Relaxed structures from a DFT study of AlH(iPr-amd) adsorbed on Al-terminated θ-CuAl2(001)

They can include metastable forms and reference structures, such as a clean host or a free molecule. Learned potentials proposed many of the starting structures, and made any amorphous part.

A slab (Al81C8Cu30H18N2), relaxed in rev-vdW-DF2 with the first 60 atoms held:
139
Lattice="13.5152 0 0 0 13.5152 0 0 0 25" pbc="T T F"
Al 2.275 0.068 6
Al 5.474 0.428 6
Al 13.447 2.275 6
Al 3.131 2.635 6
Al 7.681 2.771 6
Al 10.88 3.131 6
Al 5.338 4.978 6
Al 8.537 5.338 6
Al 13.087 5.474 6
Al 2.771 5.834 6
Al 10.744 7.681 6
Al 0.428 8.041 6
Al 4.978 8.177 6
Al 8.177 8.537 6
Al 2.635 10.384 6
Al 5.834 10.744 6
Al 10.384 10.88 6
Al 0.068 11.24 6
Al 8.041 13.087 6
Al 11.24 13.447 6
Cu 0 0 7.218
Cu 9.461 1.352 7.218
Cu 5.406 2.703 7.218
Cu 1.352 4.055 7.218
Cu 10.812 5.406 7.218
Cu 6.758 6.758 7.218
Cu 2.703 8.109 7.218
Cu 12.164 9.461 7.218
Cu 8.109 10.812 7.218
Cu 4.055 12.164 7.218
Al 3.987 0.924 8.435
Al 7.186 1.284 8.435
Al 11.736 1.419 8.435
Al 1.419 1.779 8.435
Al 9.393 3.627 8.435
Al 12.591 3.987 8.435
Al 3.627 4.122 8.435
Al 6.826 4.482 8.435
Al 1.284 6.33 8.435
Al 4.482 6.69 8.435
Al 9.033 6.826 8.435
Al 12.232 7.186 8.435
Al 6.69 9.033 8.435
Al 9.889 9.393 8.435
Al 0.924 9.529 8.435
Al 4.122 9.889 8.435
Al 12.096 11.736 8.435
Al 1.779 12.096 8.435
Al 6.33 12.232 8.435
Al 9.529 12.591 8.435
Cu 0 0 9.653
Cu 9.461 1.352 9.653
Cu 5.406 2.703 9.653
Cu 1.352 4.055 9.653
Cu 10.812 5.406 9.653
Cu 6.758 6.758 9.653
Cu 2.703 8.109 9.653
Cu 12.164 9.461 9.653
Cu 8.109 10.812 9.653
Cu 4.055 12.164 9.653
Al 2.296 0.122 10.752
Al 5.522 0.44 10.796
Al 3.131 2.636 10.802
Al 7.698 2.788 10.807
Al 10.921 3.099 10.793
Al 5.303 4.997 10.82
Al 8.533 5.323 10.809
Al 13.091 5.461 10.842
Al 2.766 5.838 10.822
Al 10.731 7.672 10.804
Al 0.424 8.027 10.835
Al 4.965 8.194 10.819
Al 8.19 8.517 10.798
Al 2.579 10.425 10.821
Al 5.847 10.717 10.801
Al 10.4 10.925 10.774
Al 8.053 13.091 10.813
Al 13.444 2.235 10.879
Al 0.036 11.26 10.861
Al 11.262 13.465 10.859
Cu 9.463 1.346 12.111
Cu 5.424 2.74 12.114
Cu 10.813 5.385 12.121
Cu 6.735 6.756 12.123
Cu 12.161 9.428 12.099
Cu 8.124 10.804 12.104
Cu 4.163 12.175 12.076
Cu 0.032 13.455 12.146
Cu 1.326 4.033 12.153
Cu 2.65 8.184 12.167
Al 3.977 0.99 13.016
Al 12.497 3.798 13.048
Al 9.865 9.311 13.013
Al 0.904 9.806 13.048
Al 4.219 9.888 13.047
Al 9.6 12.568 13.045
Al 7.178 1.277 13.098
Al 9.393 3.61 13.099
Al 3.619 4.157 13.109
Al 6.912 4.474 13.07
Al 1.257 6.343 13.113
Al 4.422 6.656 13.081
Al 9.032 6.835 13.098
Al 12.282 7.145 13.08
Al 6.691 9.034 13.102
Al 6.414 12.291 13.082
Al 1.472 1.819 13.231
Al 2.082 12.373 13.16
Al 11.981 11.549 13.283
Al 11.594 1.273 13.361
Al 13.48 13.425 14.65
H 0.851 1.416 14.899
C 0.73 10.991 14.944
N 1.581 12.248 14.989
N 12.843 11.541 15.069
H 4.191 11.582 15.473
H 10.381 10.084 15.578
H 2.14 9.528 15.667
H 2.808 0.141 15.805
H 0.453 9.024 15.812
H 11.839 9.092 15.818
C 1.129 9.887 15.915
H 10.416 12.59 15.972
C 2.428 12.675 16.147
C 11.262 9.932 16.227
C 12.081 11.221 16.322
C 3.66 11.806 16.412
C 11.175 12.378 16.741
H 3.416 10.858 16.91
H 11.743 13.307 16.91
H 1.135 10.181 16.977
H 12.826 11.091 17.124
H 4.358 12.354 17.064
H 0.779 0.096 17.245
H 10.888 9.644 17.222
C 1.634 12.937 17.43
H 10.655 12.119 17.677
H 1.251 12.014 17.887
H 2.28 13.431 18.171

A slab (Al81C8Cu30H18N2), relaxed in rev-vdW-DF2 with the first 60 atoms held:
139
Lattice="13.5152 0 0 0 13.5152 0 0 0 25" pbc="T T F"
Al 2.275 0.068 6
Al 5.474 0.428 6
Al 13.447 2.275 6
Al 3.131 2.635 6
Al 7.681 2.771 6
Al 10.88 3.131 6
Al 5.338 4.978 6
Al 8.537 5.338 6
Al 13.087 5.474 6
Al 2.771 5.834 6
Al 10.744 7.681 6
Al 0.428 8.041 6
Al 4.978 8.177 6
Al 8.177 8.537 6
Al 2.635 10.384 6
Al 5.834 10.744 6
Al 10.384 10.88 6
Al 0.068 11.24 6
Al 8.041 13.087 6
Al 11.24 13.447 6
Cu 0 0 7.218
Cu 9.461 1.352 7.218
Cu 5.406 2.703 7.218
Cu 1.352 4.055 7.218
Cu 10.812 5.406 7.218
Cu 6.758 6.758 7.218
Cu 2.703 8.109 7.218
Cu 12.164 9.461 7.218
Cu 8.109 10.812 7.218
Cu 4.055 12.164 7.218
Al 3.987 0.924 8.435
Al 7.186 1.284 8.435
Al 11.736 1.419 8.435
Al 1.419 1.779 8.435
Al 9.393 3.627 8.435
Al 12.591 3.987 8.435
Al 3.627 4.122 8.435
Al 6.826 4.482 8.435
Al 1.284 6.33 8.435
Al 4.482 6.69 8.435
Al 9.033 6.826 8.435
Al 12.232 7.186 8.435
Al 6.69 9.033 8.435
Al 9.889 9.393 8.435
Al 0.924 9.529 8.435
Al 4.122 9.889 8.435
Al 12.096 11.736 8.435
Al 1.779 12.096 8.435
Al 6.33 12.232 8.435
Al 9.529 12.591 8.435
Cu 0 0 9.653
Cu 9.461 1.352 9.653
Cu 5.406 2.703 9.653
Cu 1.352 4.055 9.653
Cu 10.812 5.406 9.653
Cu 6.758 6.758 9.653
Cu 2.703 8.109 9.653
Cu 12.164 9.461 9.653
Cu 8.109 10.812 9.653
Cu 4.055 12.164 9.653
Al 2.3 0.103 10.757
Al 5.547 0.43 10.769
Al 13.436 2.259 10.843
Al 3.145 2.633 10.805
Al 7.699 2.791 10.799
Al 10.908 3.113 10.799
Al 5.31 4.999 10.817
Al 8.533 5.325 10.809
Al 13.096 5.483 10.819
Al 2.775 5.842 10.815
Al 10.724 7.673 10.801
Al 0.422 8.03 10.826
Al 4.973 8.187 10.805
Al 8.189 8.518 10.798
Al 2.575 10.421 10.826
Al 5.859 10.701 10.794
Al 10.4 10.906 10.787
Al 8.063 13.087 10.814
Al 11.25 13.429 10.812
Al 0.028 11.265 10.887
Cu 9.456 1.345 12.102
Cu 5.421 2.737 12.113
Cu 1.346 4.048 12.136
Cu 10.809 5.392 12.116
Cu 6.742 6.75 12.12
Cu 12.15 9.423 12.095
Cu 8.132 10.803 12.105
Cu 4.198 12.15 12.061
Cu 2.652 8.172 12.154
Cu 0.03 13.452 12.236
Al 1.624 1.779 13.028
Al 9.863 9.308 13.026
Al 0.89 9.743 13.037
Al 4.246 9.851 13.021
Al 9.631 12.572 13.038
Al 4.109 0.912 13.072
Al 7.185 1.288 13.095
Al 11.679 1.426 13.127
Al 9.384 3.614 13.092
Al 12.555 3.902 13.074
Al 3.644 4.205 13.086
Al 6.906 4.471 13.072
Al 1.251 6.344 13.102
Al 4.444 6.697 13.096
Al 9.031 6.835 13.098
Al 12.274 7.145 13.078
Al 6.72 9.02 13.115
Al 6.436 12.296 13.072
Al 2.139 12.294 13.157
Al 11.991 11.534 13.312
Al 0.132 13.292 14.725
C 0.75 10.852 14.923
N 1.677 12.053 14.995
N 12.879 11.483 15.074
H 4.333 11.425 15.343
H 2.082 9.32 15.644
H 10.4 10.094 15.623
H 0.379 8.865 15.709
H 0.064 0.971 15.783
H 11.831 9.075 15.906
C 1.075 9.702 15.87
H 10.469 12.583 15.937
H 2.92 13.414 15.88
C 2.561 12.404 16.159
C 11.273 9.942 16.283
C 12.118 11.216 16.343
C 3.802 11.522 16.303
H 3.563 10.515 16.673
C 11.229 12.404 16.715
H 11.807 13.33 16.849
H 1.047 9.957 16.941
H 4.499 11.983 17.02
H 12.863 11.102 17.148
H 10.886 9.695 17.284
H 0.93 13.161 17.42
C 1.84 12.552 17.505
H 10.704 12.189 17.658
H 1.58 11.581 17.948
H 2.511 13.062 18.212

A slab (Al81C8Cu30H18N2), relaxed in rev-vdW-DF2 with the first 60 atoms held:
139
Lattice="13.5152 0 0 0 13.5152 0 0 0 25" pbc="T T F"
Al 2.275 0.068 6
Al 5.474 0.428 6
Al 13.447 2.275 6
Al 3.131 2.635 6
Al 7.681 2.771 6
Al 10.88 3.131 6
Al 5.338 4.978 6
Al 8.537 5.338 6
Al 13.087 5.474 6
Al 2.771 5.834 6
Al 10.744 7.681 6
Al 0.428 8.041 6
Al 4.978 8.177 6
Al 8.177 8.537 6
Al 2.635 10.384 6
Al 5.834 10.744 6
Al 10.384 10.88 6
Al 0.068 11.24 6
Al 8.041 13.087 6
Al 11.24 13.447 6
Cu 0 0 7.218
Cu 9.461 1.352 7.218
Cu 5.406 2.703 7.218
Cu 1.352 4.055 7.218
Cu 10.812 5.406 7.218
Cu 6.758 6.758 7.218
Cu 2.703 8.109 7.218
Cu 12.164 9.461 7.218
Cu 8.109 10.812 7.218
Cu 4.055 12.164 7.218
Al 3.987 0.924 8.435
Al 7.186 1.284 8.435
Al 11.736 1.419 8.435
Al 1.419 1.779 8.435
Al 9.393 3.627 8.435
Al 12.591 3.987 8.435
Al 3.627 4.122 8.435
Al 6.826 4.482 8.435
Al 1.284 6.33 8.435
Al 4.482 6.69 8.435
Al 9.033 6.826 8.435
Al 12.232 7.186 8.435
Al 6.69 9.033 8.435
Al 9.889 9.393 8.435
Al 0.924 9.529 8.435
Al 4.122 9.889 8.435
Al 12.096 11.736 8.435
Al 1.779 12.096 8.435
Al 6.33 12.232 8.435
Al 9.529 12.591 8.435
Cu 0 0 9.653
Cu 9.461 1.352 9.653
Cu 5.406 2.703 9.653
Cu 1.352 4.055 9.653
Cu 10.812 5.406 9.653
Cu 6.758 6.758 9.653
Cu 2.703 8.109 9.653
Cu 12.164 9.461 9.653
Cu 8.109 10.812 9.653
Cu 4.055 12.164 9.653
Al 2.27 0.088 10.817
Al 5.518 0.438 10.809
Al 13.395 2.267 10.756
Al 3.119 2.62 10.813
Al 7.69 2.768 10.808
Al 8.542 5.301 10.77
Al 2.794 5.83 10.803
Al 10.727 7.673 10.811
Al 0.411 8.007 10.803
Al 5.001 8.206 10.806
Al 8.195 8.536 10.818
Al 2.604 10.4 10.808
Al 5.852 10.76 10.836
Al 10.383 10.925 10.768
Al 0.057 11.244 10.836
Al 11.219 13.464 10.827
Al 10.847 3.101 10.852
Al 5.348 4.989 10.851
Al 13.068 5.453 10.853
Al 8.058 13.102 10.874
Cu 9.439 1.341 12.063
Cu 5.386 2.757 12.102
Cu 1.336 4.049 12.125
Cu 6.782 6.726 12.144
Cu 2.704 8.119 12.114
Cu 12.157 9.456 12.124
Cu 4.05 12.182 12.132
Cu 13.47 13.511 12.137
Cu 10.794 5.313 12.182
Cu 8.148 10.883 12.191
Al 12.557 3.678 12.982
Al 7.166 4.383 13.022
Al 11.845 11.767 12.973
Al 6.351 12.395 13.034
Al 3.931 0.977 13.075
Al 1.403 1.762 13.091
Al 3.616 4.194 13.085
Al 1.234 6.354 13.076
Al 4.475 6.671 13.086
Al 9.067 6.836 13.086
Al 12.244 7.162 13.085
Al 6.684 9.038 13.089
Al 9.875 9.348 13.069
Al 0.934 9.574 13.074
Al 4.192 9.875 13.063
Al 1.758 12.066 13.091
Al 7.133 1.483 13.22
Al 11.614 1.173 13.371
Al 9.644 3.33 13.527
Al 9.408 12.804 13.478
N 9.573 0.061 15.32
C 10.709 1.125 15.256
N 9.947 2.489 15.338
Al 8.25 1.505 15.51
H 11.355 5.016 15.493
H 10.241 10.75 15.635
H 7.875 11.44 15.649
H 8.906 5.016 15.828
H 12.401 3.688 16.039
H 12.324 0.023 16.161
C 11.767 0.953 16.335
H 12.502 1.765 16.273
C 11.509 4.274 16.294
H 11.544 11.769 16.275
C 10.507 11.458 16.439
C 10.248 3.423 16.481
C 9.507 12.619 16.483
C 8.096 12.027 16.556
C 9.065 4.369 16.707
H 7.322 12.799 16.673
H 8.13 3.828 16.915
H 7.647 1.581 16.997
H 11.722 4.828 17.222
H 11.383 0.927 17.37
H 10.363 2.808 17.391
H 10.463 10.906 17.391
H 8.021 11.347 17.418
H 9.676 13.2 17.407
H 9.275 5.022 17.567

A slab (Al81C8Cu30H18N2), relaxed in rev-vdW-DF2 with the first 60 atoms held:
139
Lattice="13.5152 0 0 0 13.5152 0 0 0 25" pbc="T T F"
Al 2.275 0.068 6
Al 5.474 0.428 6
Al 13.447 2.275 6
Al 3.131 2.635 6
Al 7.681 2.771 6
Al 10.88 3.131 6
Al 5.338 4.978 6
Al 8.537 5.338 6
Al 13.087 5.474 6
Al 2.771 5.834 6
Al 10.744 7.681 6
Al 0.428 8.041 6
Al 4.978 8.177 6
Al 8.177 8.537 6
Al 2.635 10.384 6
Al 5.834 10.744 6
Al 10.384 10.88 6
Al 0.068 11.24 6
Al 8.041 13.087 6
Al 11.24 13.447 6
Cu 0 0 7.218
Cu 9.461 1.352 7.218
Cu 5.406 2.703 7.218
Cu 1.352 4.055 7.218
Cu 10.812 5.406 7.218
Cu 6.758 6.758 7.218
Cu 2.703 8.109 7.218
Cu 12.164 9.461 7.218
Cu 8.109 10.812 7.218
Cu 4.055 12.164 7.218
Al 3.987 0.924 8.435
Al 7.186 1.284 8.435
Al 11.736 1.419 8.435
Al 1.419 1.779 8.435
Al 9.393 3.627 8.435
Al 12.591 3.987 8.435
Al 3.627 4.122 8.435
Al 6.826 4.482 8.435
Al 1.284 6.33 8.435
Al 4.482 6.69 8.435
Al 9.033 6.826 8.435
Al 12.232 7.186 8.435
Al 6.69 9.033 8.435
Al 9.889 9.393 8.435
Al 0.924 9.529 8.435
Al 4.122 9.889 8.435
Al 12.096 11.736 8.435
Al 1.779 12.096 8.435
Al 6.33 12.232 8.435
Al 9.529 12.591 8.435
Cu 0 0 9.653
Cu 9.461 1.352 9.653
Cu 5.406 2.703 9.653
Cu 1.352 4.055 9.653
Cu 10.812 5.406 9.653
Cu 6.758 6.758 9.653
Cu 2.703 8.109 9.653
Cu 12.164 9.461 9.653
Cu 8.109 10.812 9.653
Cu 4.055 12.164 9.653
Al 2.28 0.083 10.815
Al 5.524 0.405 10.779
Al 13.436 2.279 10.801
Al 3.123 2.613 10.811
Al 10.917 3.114 10.802
Al 5.329 4.984 10.807
Al 8.52 5.308 10.787
Al 13.089 5.467 10.824
Al 2.793 5.824 10.809
Al 10.731 7.693 10.8
Al 0.419 8.009 10.807
Al 4.983 8.205 10.806
Al 8.197 8.536 10.81
Al 2.616 10.386 10.799
Al 5.827 10.744 10.818
Al 10.38 10.931 10.76
Al 0.078 11.236 10.818
Al 7.688 2.75 10.853
Al 8.081 13.092 10.888
Al 11.224 13.481 10.889
Cu 5.401 2.709 12.119
Cu 1.361 4.056 12.112
Cu 10.821 5.412 12.112
Cu 6.769 6.768 12.118
Cu 2.702 8.095 12.117
Cu 12.173 9.452 12.105
Cu 8.08 10.784 12.101
Cu 4.067 12.163 12.113
Cu 13.509 13.489 12.145
Cu 9.514 1.351 12.213
Al 11.875 11.741 12.944
Al 9.341 3.693 13.02
Al 12.569 3.884 13.046
Al 9.073 6.925 13.039
Al 3.967 0.922 13.084
Al 1.466 1.771 13.075
Al 3.634 4.165 13.086
Al 6.854 4.496 13.077
Al 1.229 6.335 13.077
Al 4.481 6.647 13.078
Al 12.259 7.18 13.092
Al 6.614 9.039 13.081
Al 9.905 9.431 13.102
Al 0.94 9.555 13.079
Al 4.133 9.881 13.092
Al 1.793 12.026 13.068
Al 6.351 12.319 13.061
Al 7.097 1.321 13.227
Al 11.895 1.378 13.376
Al 9.309 12.456 13.385
Al 9.366 1.13 14.756
H 7.655 1.601 14.851
H 12.026 12.523 15.2
N 11.475 0.981 15.343
H 0.636 0.41 15.536
H 9.175 5.127 15.479
C 12.105 13.295 15.99
N 9.967 2.459 16.098
C 11.216 2.053 16.189
H 7.393 3.502 16.186
H 10.815 5.068 16.158
C 0.075 13.42 16.337
C 9.75 4.94 16.4
H 0.5 12.41 16.449
H 13.225 2.634 16.607
C 9.431 3.547 16.946
H 10.23 12.635 16.875
C 12.245 2.646 17.101
C 7.928 3.362 17.137
H 9.464 5.704 17.138
C 11.278 12.796 17.173
H 0.248 0.441 17.281
H 11.999 3.679 17.37
H 7.692 2.36 17.522
H 11.682 11.836 17.528
H 9.912 3.438 17.935
H 7.556 4.108 17.854
H 12.329 2.064 18.034
H 11.299 13.499 18.021
